Relaxed crystal structures

LiBiO2 (Iba2), relaxed in r2SCAN+rVV10:
{"group": "Iba2", "cell": {"a": 18.46, "b": 5.218, "c": 4.809}, "sites": [["Li", "4a", 0, 0, 0.2507], ["Li", "4b", 0, 0.5, 0.25], ["Bi", "8c", 0.1569, 0.2565, -0.0058], ["O", "8c", 0.0465, 0.2474, 0.0012], ["O", "8c", 0.1634, 0.6575, 0.0497]]}

BiCoO3 (R-3), relaxed in r2SCAN+rVV10:
{"group": "R-3", "cell": {"a": 4.947, "c": 19.526}, "sites": [["Bi", "6c", 0, 0, 0.1047], ["Co", "6c", 0, 0, 0.3334], ["O", "18f", 0.3726, 0, 0.0543]]}

Co2O3 (R-3c), no spin, relaxed in r2SCAN+rVV10:
{"group": "R-3c", "cell": {"a": 4.746, "c": 12.851}, "sites": [["Co", "12c", 0, 0, 0.3479], ["O", "18e", 0.3029, 0, 0.25]]}

Bi2B2O3Te3 (R32), relaxed in r2SCAN+rVV10:
{"group": "R32", "cell": {"a": 4.365, "c": 42.327}, "sites": [["Bi", "6c", 0, 0, 0.2152], ["Te", "3b", 0, 0, 0.5], ["Te", "6c", 0, 0, 0.0774], ["B", "6c", 0, 0, 0.3333], ["O", "9d", 0.3794, 0, 0]]}

B2O3 (R-3c), relaxed in r2SCAN+rVV10:
{"group": "R-3c", "cell": {"a": 4.35, "c": 17.666}, "sites": [["B", "12c", 0, 0, 0.0848], ["O", "18e", 0.3762, 0, 0.25]]}

Bi2B2O3Te3 (P321), relaxed in r2SCAN+rVV10:
{"group": "P321", "cell": {"a": 4.363, "c": 14.546}, "sites": [["Te", "1a", 0, 0, 0], ["Bi", "2d", "1/3", "2/3", 0.1414], ["Te", "2d", "1/3", "2/3", 0.7405], ["B", "2d", "1/3", "2/3", 0.5003], ["O", "3f", 0.3783, 0, 0.5]]}

BiBO3 (P21), relaxed in r2SCAN+rVV10:
{"group": "P2_1", "cell": {"a": 6.212, "b": 4.215, "c": 5.629, "beta": 118.36}, "sites": [["Bi", "2a", 0.8591, 0, 0.7126], ["B", "2a", 0.3875, 0.883, 0.8936], ["O", "2a", 0.1353, 0.004, 0.1248], ["O", "2a", 0.1886, -0.0176, 0.6662], ["O", "2a", 0.4048, 0.5631, 0.9592]]}

Bi2B2O3Te3 (P-1), relaxed in r2SCAN+rVV10:
{"group": "P-1", "cell": {"a": 4.369, "b": 4.368, "c": 27.594, "alpha": 88, "beta": 88.04, "gamma": 119.99}, "sites": [["B", "2i", 0.991, 0.3233, 0.0524], ["B", "2i", 0.3234, 0.9909, 0.0524], ["O", "2i", 0.0369, 0.6571, 0.0513], ["O", "2i", 0.6572, 0.0368, 0.0513], ["O", "2i", 0.2759, 0.2758, 0.055], ["Te", "2i", 0.6419, 0.6424, 0.1714], ["Bi", "2i", 0.9479, 0.2811, 0.234], ["Te", "2i", 0.2497, 0.9165, 0.3086], ["Bi", "2i", 0.5504, 0.5501, 0.3831], ["Te", "2i", 0.8569, 0.1898, 0.4457]]}
